Relaxed crystal structures

Ca5Sn3O (I4/mcm), relaxed in r2SCAN:
{"group": "I4/mcm", "cell": {"a": 8.209, "c": 15.014}, "sites": [["Ca", "4c", 0, 0, 0], ["Ca", "16l", 0.1505, 0.6505, 0.1607], ["Sn", "4a", 0, 0, 0.25], ["Sn", "8h", 0.3752, 0.8752, 0], ["O", "4b", 0, 0.5, 0.25]]}

NiSn (P6/mmm), relaxed in r2SCAN:
{"group": "P6/mmm", "cell": {"a": 5.259, "c": 4.273}, "sites": [["Ni", "3f", 0.5, 0, 0], ["Sn", "1a", 0, 0, 0], ["Sn", "2d", "1/3", "2/3", 0.5]]}
